Relaxed structures from a DFT study of these cases:
- a C dangling bond (backed by three Si) with P in place of the C near the interface of SiO2 on the polar faces of 4H-SiC
- a C dangling bond (backed by three Si) near the interface of SiO2 on the polar faces of 4H-SiC

They can include metastable forms and reference structures, such as a clean host or a free molecule. Learned potentials proposed many of the starting structures, and made any amorphous part.

A periodic cell (C90H7O63PSi120, charge -2), relaxed in r2SCAN:
281
Lattice="11.0972 0 0 -0.4268 11.089 0 -0.8096 0.6209 25.9901" pbc="T T T"
P 0.187 8.274 0.255
C 4.071 4.647 0.484
C 4.948 1.653 0.63
C 3.229 7.632 0.611
C 7.963 1.069 0.736
C 1.903 2.386 0.745
C 0.999 5.269 0.731
C 6.186 6.873 0.686
C 8.245 9.062 0.689
C 2.348 10.607 0.746
C 10.846 0.164 0.751
C 10.01 3.083 0.769
C 7.03 3.903 0.774
C 9.158 6.047 0.809
C 5.302 9.835 0.782
Si 3.641 2.912 1.223
Si 2.78 5.863 1.167
Si 5.74 5.144 1.292
Si 7.866 7.339 1.348
Si 4.913 8.092 1.333
Si 1.999 8.859 1.323
Si 7.021 10.348 1.279
Si 1.464 0.679 1.378
Si 6.592 2.197 1.351
Si 0.616 3.56 1.384
Si 8.726 4.318 1.395
Si -0.24 6.499 1.438
Si 9.924 9.574 1.367
Si 4.049 11.076 1.357
Si 9.64 1.402 1.492
C 2.762 5.847 3.115
C 6.593 2.158 3.232
C 3.622 2.905 3.156
C 5.732 5.12 3.19
C 7.881 7.326 3.228
C 4.889 8.081 3.212
C 1.917 8.808 3.21
C 10.002 9.535 3.246
C 7.037 10.318 3.192
C 4.042 11.049 3.235
C 1.475 0.671 3.254
C 9.601 1.402 3.326
C 0.622 3.612 3.256
C 8.737 4.357 3.264
C -0.221 6.578 3.279
Si 5.312 3.392 3.832
Si 2.339 4.129 3.817
Si 4.454 6.348 3.811
Si 1.504 7.07 3.835
Si 6.595 8.578 3.833
Si 6.177 0.433 3.861
Si 3.186 1.183 3.853
Si 0.213 1.897 3.906
Si 8.295 2.632 3.895
Si 10.451 4.841 3.889
Si 7.439 5.598 3.852
Si 9.586 7.811 3.871
Si 3.619 9.314 3.858
Si 0.627 10.029 3.862
Si 8.723 10.766 3.892
C 5.31 3.37 5.74
C 2.343 4.112 5.73
C 7.441 5.588 5.743
C 4.452 6.332 5.723
C 1.492 7.063 5.733
C 6.591 8.553 5.735
C 6.168 0.408 5.754
C 3.184 1.159 5.758
C 0.199 1.885 5.788
C 8.295 2.623 5.773
C 10.44 4.838 5.767
C 9.585 7.798 5.76
C 3.607 9.291 5.753
C 0.622 10.016 5.762
C 8.724 10.746 5.775
Si 1.482 0.658 6.397
Si 9.578 1.388 6.386
Si 6.585 2.13 6.38
Si 3.611 2.882 6.382
Si 0.641 3.619 6.378
Si 8.725 4.353 6.37
Si 5.73 5.102 6.358
Si 2.758 5.835 6.374
Si -0.214 6.57 6.365
Si 7.866 7.319 6.36
Si 4.885 8.057 6.367
Si 1.908 8.787 6.38
Si 10.012 9.523 6.39
Si 7.014 10.271 6.394
Si 4.036 11.014 6.387
C 5.73 5.113 8.246
C -0.21 6.584 8.247
C 7.867 7.332 8.242
C 1.482 0.669 8.292
C 9.579 1.394 8.263
C 6.583 2.128 8.267
C 3.616 2.888 8.288
C 0.646 3.627 8.26
C 8.733 4.358 8.253
C 2.762 5.842 8.278
C 4.89 8.065 8.267
C 1.911 8.796 8.278
C 10.014 9.537 8.28
C 7.018 10.279 8.289
C 4.037 11.022 8.289
Si 6.996 3.861 8.843
Si 9.166 6.114 8.833
Si 7.877 0.919 8.917
Si 4.885 1.653 8.942
Si 1.913 2.401 8.923
Si 10.041 3.111 8.856
Si 4.038 4.612 8.918
Si 1.056 5.348 8.907
Si 6.167 6.834 8.89
Si 3.192 7.566 8.914
Si 0.202 8.306 8.901
Si 8.301 9.049 8.904
Si 5.312 9.786 8.92
Si 2.334 10.524 8.915
Si -0.66 11.267 8.908
C 10.053 3.107 10.721
C 6.993 3.859 10.699
C 9.167 6.125 10.688
C 7.884 0.932 10.835
C 1.915 2.418 10.833
C 4.043 4.619 10.828
C 1.057 5.351 10.824
C 6.174 6.838 10.793
C 3.198 7.577 10.827
C 0.201 8.305 10.794
C 8.302 9.056 10.801
C 5.315 9.792 10.831
C 2.333 10.533 10.81
C -0.661 11.279 10.802
C 4.887 1.656 10.871
Si 8.737 4.363 11.124
Si 1.476 0.683 11.414
Si 5.776 5.096 11.401
Si -0.255 6.57 11.405
Si 7.89 7.308 11.398
Si 1.901 8.806 11.422
Si 10.018 9.548 11.401
Si 7.027 10.286 11.445
Si 9.598 1.434 11.459
Si 6.607 2.175 11.458
Si 3.61 2.907 11.5
Si 0.606 3.625 11.463
Si 2.77 5.85 11.456
Si 4.907 8.064 11.467
Si 4.026 11.005 11.479
C 8.74 4.337 12.853
C 1.481 0.673 13.277
C 5.817 5.078 13.285
C -0.283 6.535 13.308
C 7.903 7.272 13.299
C 1.881 8.793 13.304
C 10.019 9.561 13.278
C 7.024 10.278 13.341
C 9.588 1.453 13.441
C 6.621 2.176 13.397
C 0.568 3.625 13.419
C 2.783 5.857 13.369
C 4.921 8.053 13.418
C 4.023 10.979 13.409
C 3.583 2.918 13.471
Si 7.636 5.442 13.826
Si 8.358 2.872 13.914
Si 10.202 4.796 13.875
Si 4.554 6.296 13.927
Si 1.42 7.069 13.905
Si 9.6 7.816 13.851
Si 0.62 10.042 13.892
Si 8.732 10.781 13.94
Si 6.173 0.427 13.968
Si 3.166 1.146 13.966
Si 0.228 1.874 13.99
Si 5.348 3.41 13.962
Si 2.249 4.191 14.045
Si 6.664 8.525 13.971
Si 3.56 9.215 14.034
C 8.724 4.404 15.177
H 1.262 7.14 15.353
O 9.542 7.946 15.491
O 0.675 10.207 15.546
O 6.051 0.42 15.59
O 2.962 1.025 15.604
O 5.498 3.616 15.607
O 4.774 6.16 15.568
O 6.988 8.565 15.614
O 8.737 10.519 15.58
O 0.428 1.656 15.664
O 2.014 4.465 15.673
O 3.333 8.942 15.662
Si 8.489 9.005 16.137
Si 1.533 0.544 16.222
H 8.707 4.448 16.263
Si 5.182 4.909 16.524
Si 6.213 0.741 17.144
H 10.384 1.725 17.064
Si 2.403 5.125 17.103
O 2.44 6.743 17.115
Si 3.083 8.237 17.112
O 7.433 1.781 17.323
O 3.884 4.571 17.436
O 4.873 1.447 17.743
O 6.274 5.275 17.659
O 8.754 8.95 17.71
O 4.545 8.165 17.792
O 1.223 11.5 17.828
O 10.009 1.523 17.935
O 6.073 10.403 17.878
O 2.098 9.099 18.072
O 1.494 4.572 18.325
Si 8.602 2.138 18.38
O 8.717 3.759 18.532
Si 5.575 9.06 18.641
O 8.941 6.467 18.706
Si 8.392 7.979 18.945
Si 1.475 10.32 18.935
Si 4.545 2.207 19.14
O 6.779 8.066 19.062
O 2.981 2.586 19.272
Si 5.874 5.03 19.25
O 5.479 3.474 19.414
Si 8.694 5.064 19.494
Si 1.872 3.691 19.647
O 0.06 10.003 19.638
H 4.828 5.927 19.728
O 8.164 1.423 19.766
O 4.836 9.544 19.981
O 7.217 5.22 20.14
O 0.513 2.988 20.183
O 2.494 10.668 20.168
O 4.962 1.154 20.284
O 9.06 8.565 20.28
O 9.79 4.856 20.655
Si 4.047 10.759 20.672
Si -0.994 9.674 20.822
O 2.433 4.632 20.867
Si 8.664 1.141 21.273
Si -0.522 3.586 21.297
O 9.255 10.966 21.301
O 9.517 2.453 21.712
O 1.028 6.664 21.725
O -0.199 9.017 22.068
O 7.337 0.907 22.186
Si 1.652 5.23 22.169
O 4.503 10.665 22.218
O 0.418 4.19 22.488
Si 0.226 7.627 22.761
Si 5.606 11.528 23.061
O 9.983 6.818 23.22
O 2.546 5.487 23.485
O 5.217 1.601 23.786
O 1.263 7.873 23.974
O 8.862 4.466 24.052
O 4.158 3.727 24.214
O 2.641 1.611 24.34
O 9.76 2.074 24.304
O 5.077 6.034 24.281
O 3.992 8.261 24.257
O 6.709 8.279 24.259
O 2.361 10.137 24.309
O 8.656 10.48 24.283
O 6.119 10.663 24.304
O 0.003 11.327 24.307
Si 9.587 5.886 24.48
Si 3.695 5.194 24.604
Si 4.091 2.23 24.744
Si 5.352 7.545 24.815
Si 2.483 8.589 24.756
Si 7.31 9.717 24.83
Si 1.502 11.357 24.896
Si 9.63 11.671 24.881
Si 8.79 3.154 25.039
O 7.435 2.174 25.314
O -0.093 5.69 25.286
O 8.467 6.68 25.347
H 1.004 3.023 25.641
H 6.264 4.51 25.67
H 4.465 10.468 25.68

A periodic cell (C90H7O63PSi120, charge +3, net moment 1 μB), relaxed in r2SCAN:
281
Lattice="11.0972 0 0 -0.4268 11.089 0 -0.8096 0.6209 25.9901" pbc="T T T"
P 0.188 8.253 0.229
C 4.058 4.635 0.485
C 4.933 1.641 0.632
C 3.216 7.618 0.596
C 10.844 0.139 0.743
C 7.959 1.047 0.708
C 1.885 2.384 0.74
C 0.98 5.253 0.677
C 6.173 6.857 0.678
C 8.248 9.038 0.681
C 2.341 10.597 0.736
C 9.996 3.056 0.764
C 7.015 3.879 0.762
C 9.16 6.017 0.781
C 5.294 9.822 0.769
Si 3.623 2.906 1.217
Si 2.764 5.866 1.152
Si 6.575 2.178 1.339
Si 5.728 5.133 1.277
Si 7.841 7.336 1.345
Si 4.898 8.088 1.318
Si 1.996 8.86 1.321
Si 7.007 10.34 1.258
Si 1.457 0.668 1.367
Si 0.584 3.552 1.377
Si 8.703 4.293 1.392
Si -0.263 6.514 1.445
Si 9.909 9.565 1.373
Si 4.037 11.068 1.351
Si 9.617 1.382 1.488
C 3.616 2.898 3.15
C 2.746 5.843 3.107
C 1.466 0.671 3.246
C 6.592 2.148 3.225
C 0.612 3.608 3.25
C 5.725 5.11 3.181
C 7.878 7.316 3.22
C 4.881 8.071 3.203
C 1.908 8.807 3.206
C 9.998 9.522 3.243
C 7.032 10.314 3.179
C 4.035 11.038 3.231
C 9.597 1.391 3.322
C 8.727 4.352 3.258
C -0.226 6.566 3.276
Si 3.182 1.182 3.848
Si 5.302 3.388 3.833
Si 2.337 4.127 3.809
Si 7.429 5.593 3.849
Si 4.445 6.341 3.813
Si 1.5 7.076 3.833
Si 6.587 8.575 3.83
Si 6.164 0.431 3.859
Si 0.205 1.894 3.916
Si 8.288 2.631 3.891
Si 10.434 4.835 3.89
Si 9.574 7.809 3.88
Si 3.611 9.311 3.857
Si 0.62 10.031 3.863
Si 8.717 10.758 3.895
C 6.168 0.415 5.75
C 5.31 3.378 5.735
C 2.339 4.124 5.724
C 7.439 5.595 5.739
C 4.451 6.341 5.717
C 1.491 7.073 5.73
C 6.589 8.564 5.727
C 3.607 9.302 5.75
C 3.182 1.171 5.752
C 0.198 1.896 5.79
C 8.293 2.629 5.768
C 10.439 4.847 5.765
C 9.584 7.807 5.759
C 0.621 10.028 5.759
C 8.723 10.754 5.774
Si 1.482 0.665 6.399
Si 9.578 1.395 6.388
Si 6.582 2.134 6.378
Si 3.611 2.889 6.382
Si 0.638 3.626 6.38
Si 8.724 4.359 6.371
Si 5.727 5.108 6.356
Si 2.76 5.842 6.375
Si -0.215 6.577 6.366
Si 7.864 7.325 6.359
Si 4.883 8.063 6.366
Si 1.907 8.795 6.382
Si 10.013 9.53 6.394
Si 7.014 10.275 6.395
Si 4.035 11.023 6.388
C 8.727 4.357 8.25
C 5.723 5.111 8.24
C -0.213 6.582 8.243
C 7.861 7.333 8.235
C 1.477 0.669 8.289
C 9.574 1.391 8.262
C 6.578 2.125 8.261
C 3.61 2.885 8.283
C 0.641 3.628 8.262
C 2.757 5.842 8.274
C 4.885 8.063 8.261
C 1.905 8.796 8.274
C 10.01 9.536 8.279
C 7.012 10.279 8.285
C 4.032 11.02 8.284
Si 6.989 3.854 8.841
Si 9.163 6.114 8.829
Si 7.873 0.913 8.924
Si 4.881 1.647 8.945
Si 1.911 2.397 8.931
Si 10.037 3.106 8.86
Si 4.032 4.605 8.921
Si 1.055 5.345 8.917
Si 6.164 6.829 8.891
Si 3.19 7.563 8.919
Si 0.2 8.298 8.905
Si 8.298 9.043 8.908
Si 5.309 9.78 8.926
Si 2.333 10.519 8.919
Si -0.662 11.263 8.915
C 10.05 3.091 10.729
C 6.978 3.847 10.692
C 9.159 6.121 10.678
C 7.875 0.921 10.833
C 1.905 2.409 10.835
C 4.034 4.609 10.827
C 1.05 5.342 10.825
C 6.163 6.829 10.786
C 3.191 7.567 10.824
C 0.191 8.294 10.794
C 8.293 9.044 10.8
C 5.307 9.782 10.828
C 2.324 10.522 10.805
C -0.671 11.275 10.805
C 4.876 1.649 10.872
Si 8.712 4.369 11.115
Si 1.466 0.679 11.427
Si 5.761 5.098 11.405
Si -0.264 6.564 11.417
Si 7.872 7.304 11.405
Si 1.889 8.802 11.437
Si 10.006 9.545 11.416
Si 9.578 1.425 11.482
Si 6.599 2.165 11.472
Si 3.595 2.905 11.522
Si 0.6 3.626 11.482
Si 2.758 5.848 11.475
Si 4.894 8.063 11.482
Si 7.013 10.281 11.46
Si 4.015 10.999 11.497
C 8.757 4.313 12.839
C 1.479 0.671 13.276
C 5.824 5.069 13.278
C -0.284 6.526 13.313
C 7.906 7.257 13.293
C 1.878 8.789 13.304
C 10.018 9.55 13.279
C 7.022 10.27 13.341
C 9.586 1.441 13.448
C 6.621 2.168 13.398
C 0.57 3.619 13.42
C 2.787 5.853 13.374
C 4.923 8.047 13.415
C 4.019 10.971 13.409
C 3.585 2.916 13.475
Si 7.632 5.436 13.827
Si 8.35 2.872 13.917
Si 10.196 4.792 13.884
Si 1.418 7.072 13.928
Si 9.594 7.812 13.88
Si 0.615 10.044 13.915
Si 6.163 0.421 13.995
Si 3.162 1.144 13.991
Si 0.226 1.871 14.027
Si 5.346 3.409 13.996
Si 4.553 6.295 13.954
Si 6.659 8.523 13.994
Si 8.725 10.77 13.967
Si 2.243 4.196 14.077
Si 3.552 9.211 14.065
C 8.709 4.412 15.165
H 1.251 7.146 15.372
O 9.535 7.941 15.502
O 6.046 0.414 15.599
O 2.958 1.018 15.612
O 5.521 3.625 15.614
O 4.802 6.154 15.569
O 6.99 8.552 15.614
O 0.666 10.214 15.551
O 8.732 10.508 15.588
O 0.439 1.663 15.671
O 1.971 4.482 15.676
O 3.321 8.923 15.665
Si 8.484 8.999 16.175
Si 1.532 0.542 16.258
H 8.681 4.457 16.252
Si 5.182 4.907 16.558
Si 2.382 5.122 17.129
O 2.433 6.737 17.101
Si 3.076 8.231 17.142
Si 6.222 0.725 17.171
H 10.424 1.792 17.158
O 7.451 1.763 17.302
O 3.863 4.55 17.412
O 6.267 5.278 17.681
O 8.752 8.945 17.734
O 4.884 1.432 17.759
O 4.545 8.158 17.791
O 1.218 11.502 17.848
O 6.087 10.377 17.87
O 10.006 1.503 17.979
O 2.085 9.103 18.07
O 1.481 4.557 18.34
Si 8.593 2.138 18.391
O 8.714 3.76 18.505
O 8.944 6.46 18.701
Si 5.577 9.045 18.654
Si 8.387 7.961 18.968
Si 1.463 10.312 18.957
O 6.775 8.045 19.069
Si 4.549 2.197 19.157
O 2.983 2.574 19.268
Si 5.88 5.024 19.284
O 5.48 3.468 19.416
Si 8.7 5.055 19.486
O 0.041 9.997 19.638
Si 1.871 3.665 19.657
O 8.126 1.437 19.775
H 4.828 5.919 19.756
O 4.834 9.54 19.984
O 0.52 2.957 20.205
O 7.231 5.207 20.155
O 2.481 10.652 20.187
O 4.955 1.146 20.309
O 9.05 8.55 20.305
O 9.801 4.841 20.642
Si 4.036 10.747 20.674
Si 10.083 9.678 20.818
O 2.429 4.613 20.88
Si 8.65 1.144 21.268
Si -0.528 3.57 21.292
O 9.235 10.966 21.307
O 9.502 2.45 21.732
O 1.033 6.667 21.722
O -0.21 9.036 22.079
O 7.338 0.9 22.214
Si 1.634 5.22 22.155
O 4.486 10.645 22.231
O 0.392 4.198 22.502
Si 0.217 7.636 22.726
Si 5.599 11.504 23.043
O 9.973 6.819 23.205
O 2.518 5.483 23.497
O 5.224 1.562 23.825
O 1.225 7.87 23.986
O 8.819 4.459 24.068
O 4.159 3.713 24.23
O 3.988 8.236 24.25
O 9.761 2.06 24.312
O 5.079 6.006 24.295
O 6.728 8.234 24.277
O 2.378 10.129 24.322
O 8.664 10.444 24.293
O 6.108 10.63 24.305
O -0.001 11.291 24.307
O 2.622 1.614 24.352
Si 9.572 5.872 24.425
Si 3.682 5.181 24.57
Si 4.085 2.212 24.723
Si 2.474 8.57 24.713
Si 5.347 7.524 24.786
Si 7.305 9.693 24.798
Si 9.626 11.649 24.848
Si 1.501 11.345 24.867
Si 8.778 3.13 25.016
O 7.429 2.139 25.319
O -0.116 5.691 25.286
O 8.498 6.682 25.36
H 0.988 3.021 25.634
H 6.244 4.486 25.658
H 4.461 10.454 25.666

A periodic cell (C90H7O63PSi120, charge +4), relaxed in r2SCAN:
281
Lattice="11.0972 0 0 -0.4268 11.089 0 -0.8096 0.6209 25.9901" pbc="T T T"
P 0.193 8.251 0.218
C 4.056 4.634 0.482
C 4.932 1.64 0.629
C 3.214 7.619 0.589
C 10.848 0.134 0.736
C 7.962 1.046 0.696
C 1.885 2.388 0.735
C 0.977 5.249 0.656
C 6.173 6.855 0.674
C 8.255 9.036 0.676
C 2.341 10.599 0.73
C 9.995 3.051 0.757
C 7.012 3.877 0.757
C 9.167 6.008 0.765
C 5.295 9.822 0.762
Si 3.622 2.909 1.217
Si 2.765 5.872 1.151
Si 6.568 2.178 1.339
Si 5.724 5.134 1.278
Si 7.834 7.343 1.346
Si 4.895 8.092 1.317
Si 1.997 8.867 1.322
Si 7.003 10.343 1.256
Si 4.036 11.071 1.349
Si 1.457 0.672 1.365
Si 0.577 3.551 1.378
Si 8.698 4.288 1.389
Si 9.907 9.569 1.378
Si 9.615 1.381 1.488
Si -0.268 6.53 1.45
C 3.616 2.898 3.147
C 2.744 5.844 3.102
C 1.466 0.673 3.243
C 6.594 2.146 3.222
C 0.611 3.609 3.246
C 5.724 5.11 3.179
C 7.879 7.315 3.217
C 4.881 8.07 3.199
C 1.908 8.809 3.204
C 9.999 9.522 3.242
C 7.033 10.313 3.174
C 4.035 11.037 3.228
C 9.597 1.39 3.319
C 8.727 4.352 3.253
C -0.226 6.567 3.275
Si 3.182 1.182 3.848
Si 5.301 3.388 3.833
Si 2.337 4.127 3.809
Si 4.445 6.341 3.812
Si 1.502 7.079 3.834
Si 6.585 8.576 3.83
Si 6.163 0.431 3.86
Si 0.206 1.895 3.916
Si 8.288 2.631 3.891
Si 10.433 4.834 3.891
Si 7.427 5.592 3.85
Si 9.572 7.811 3.884
Si 3.611 9.313 3.858
Si 0.621 10.034 3.865
Si 8.716 10.759 3.897
C 6.169 0.415 5.748
C 5.31 3.378 5.733
C 2.338 4.124 5.723
C 7.439 5.595 5.738
C 4.45 6.341 5.715
C 1.49 7.074 5.729
C 6.589 8.564 5.725
C 3.607 9.302 5.748
C 3.182 1.171 5.75
C 0.198 1.897 5.788
C 8.293 2.63 5.767
C 10.438 4.848 5.764
C 9.583 7.807 5.759
C 0.621 10.029 5.759
C 8.723 10.755 5.773
Si 1.482 0.666 6.399
Si 9.578 1.397 6.388
Si 6.582 2.135 6.377
Si 3.61 2.89 6.381
Si 0.637 3.627 6.38
Si 8.723 4.36 6.371
Si 5.726 5.108 6.355
Si 2.76 5.842 6.374
Si -0.216 6.578 6.366
Si 7.863 7.325 6.359
Si 4.883 8.063 6.365
Si 1.907 8.796 6.382
Si 10.013 9.532 6.394
Si 7.014 10.276 6.394
Si 4.035 11.024 6.387
C 8.727 4.358 8.25
C 5.723 5.111 8.239
C -0.213 6.582 8.243
C 7.861 7.333 8.234
C 1.478 0.669 8.289
C 9.575 1.391 8.264
C 6.578 2.125 8.26
C 3.611 2.885 8.282
C 0.641 3.628 8.264
C 2.757 5.842 8.274
C 4.885 8.063 8.26
C 1.906 8.796 8.273
C 10.011 9.536 8.279
C 7.013 10.278 8.285
C 4.033 11.02 8.284
Si 6.988 3.854 8.84
Si 9.164 6.115 8.828
Si 7.873 0.913 8.924
Si 4.882 1.647 8.944
Si 1.912 2.396 8.931
Si 10.036 3.107 8.861
Si 4.032 4.605 8.92
Si 1.056 5.345 8.917
Si 6.164 6.829 8.889
Si 3.19 7.563 8.918
Si 0.201 8.299 8.904
Si 8.299 9.043 8.906
Si 5.309 9.779 8.925
Si 2.333 10.518 8.918
Si -0.661 11.263 8.915
C 10.051 3.091 10.734
C 6.977 3.847 10.692
C 9.159 6.122 10.678
C 7.875 0.921 10.833
C 1.905 2.41 10.835
C 4.034 4.609 10.827
C 1.05 5.343 10.826
C 6.163 6.83 10.785
C 3.191 7.567 10.824
C 0.191 8.294 10.794
C 8.293 9.044 10.8
C 5.307 9.783 10.828
C 2.324 10.522 10.805
C -0.672 11.276 10.805
C 4.876 1.649 10.872
Si 8.706 4.375 11.115
Si 1.465 0.68 11.429
Si 5.758 5.101 11.405
Si -0.266 6.565 11.419
Si 7.87 7.307 11.405
Si 1.888 8.803 11.439
Si 10.004 9.546 11.418
Si 9.577 1.425 11.487
Si 6.598 2.166 11.474
Si 3.595 2.907 11.525
Si 0.599 3.628 11.486
Si 2.757 5.849 11.477
Si 4.893 8.065 11.484
Si 7.012 10.282 11.461
Si 4.014 11 11.499
C 8.766 4.304 12.84
C 1.481 0.67 13.277
C 5.829 5.066 13.277
C -0.282 6.524 13.314
C 7.909 7.253 13.292
C 1.879 8.787 13.305
C 10.02 9.548 13.28
C 7.024 10.268 13.341
C 6.623 2.166 13.399
C 0.573 3.618 13.422
C 2.79 5.852 13.375
C 4.926 8.045 13.414
C 4.02 10.968 13.41
C 9.589 1.437 13.45
C 3.588 2.916 13.476
Si 7.631 5.437 13.833
Si 8.349 2.872 13.925
Si 10.197 4.793 13.89
Si 1.417 7.073 13.935
Si 9.594 7.813 13.886
Si 0.614 10.046 13.921
Si 6.162 0.42 14.003
Si 3.162 1.145 13.998
Si 0.227 1.872 14.035
Si 5.347 3.41 14.003
Si 4.553 6.296 13.96
Si 6.658 8.524 14
Si 8.725 10.769 13.974
Si 2.242 4.197 14.086
Si 3.55 9.211 14.072
C 8.705 4.416 15.166
H 1.251 7.146 15.379
O 9.535 7.94 15.506
O 6.046 0.41 15.602
O 2.958 1.017 15.615
O 5.526 3.627 15.617
O 4.809 6.152 15.57
O 6.992 8.549 15.616
O 0.666 10.216 15.553
O 8.732 10.506 15.591
O 0.443 1.665 15.675
O 1.965 4.484 15.68
O 3.319 8.919 15.666
Si 8.484 8.998 16.184
Si 1.533 0.543 16.266
H 8.675 4.465 16.253
Si 5.183 4.907 16.567
Si 2.38 5.122 17.136
O 2.433 6.736 17.101
Si 3.077 8.229 17.149
Si 6.226 0.723 17.178
H 10.443 1.812 17.187
O 7.458 1.759 17.298
O 3.861 4.546 17.41
O 6.268 5.279 17.687
O 8.752 8.945 17.741
O 4.889 1.431 17.762
O 4.548 8.154 17.789
O 6.089 10.373 17.872
O 1.22 11.503 17.854
O 10.01 1.502 17.991
O 2.087 9.104 18.073
O 1.48 4.555 18.347
Si 8.594 2.138 18.392
O 8.713 3.761 18.501
O 8.944 6.461 18.7
Si 5.577 9.041 18.657
Si 8.385 7.959 18.974
Si 1.462 10.31 18.962
O 6.774 8.042 19.073
Si 4.553 2.195 19.162
O 2.986 2.571 19.269
Si 5.881 5.023 19.292
O 5.483 3.466 19.42
Si 8.7 5.055 19.485
O 0.037 9.995 19.634
Si 1.872 3.659 19.662
O 8.119 1.439 19.775
H 4.827 5.916 19.762
O 4.827 9.535 19.983
O 0.522 2.952 20.211
O 7.235 5.206 20.159
O 2.476 10.65 20.195
O 4.955 1.142 20.312
O 9.047 8.549 20.312
O 9.804 4.841 20.639
Si 4.032 10.743 20.673
Si 10.08 9.681 20.815
O 2.431 4.607 20.885
Si 8.648 1.146 21.266
Si -0.53 3.569 21.29
O 9.234 10.969 21.308
O 9.498 2.453 21.735
O 1.038 6.669 21.72
O -0.21 9.042 22.077
O 7.339 0.9 22.218
Si 1.631 5.218 22.153
O 4.484 10.639 22.231
O 0.384 4.203 22.506
Si 0.219 7.641 22.713
Si 5.598 11.499 23.037
O 9.973 6.821 23.193
O 2.509 5.481 23.502
O 5.224 1.553 23.83
O 1.221 7.875 23.983
O 8.81 4.459 24.066
O 4.168 3.714 24.23
O 3.99 8.238 24.245
O 2.617 1.622 24.35
O 9.755 2.055 24.308
O 5.08 6.005 24.293
O 6.737 8.224 24.279
O 2.385 10.133 24.32
O 8.669 10.435 24.289
O 6.109 10.623 24.301
O 0.001 11.288 24.301
Si 9.571 5.869 24.402
Si 3.682 5.18 24.562
Si 4.085 2.212 24.715
Si 2.475 8.572 24.701
Si 5.347 7.523 24.777
Si 7.307 9.69 24.787
Si 9.628 11.643 24.837
Si 1.502 11.348 24.857
Si 8.774 3.127 25.007
O 7.423 2.136 25.316
O -0.121 5.702 25.281
O 8.515 6.688 25.359
H 0.988 3.028 25.63
H 6.239 4.484 25.652
H 4.462 10.454 25.659
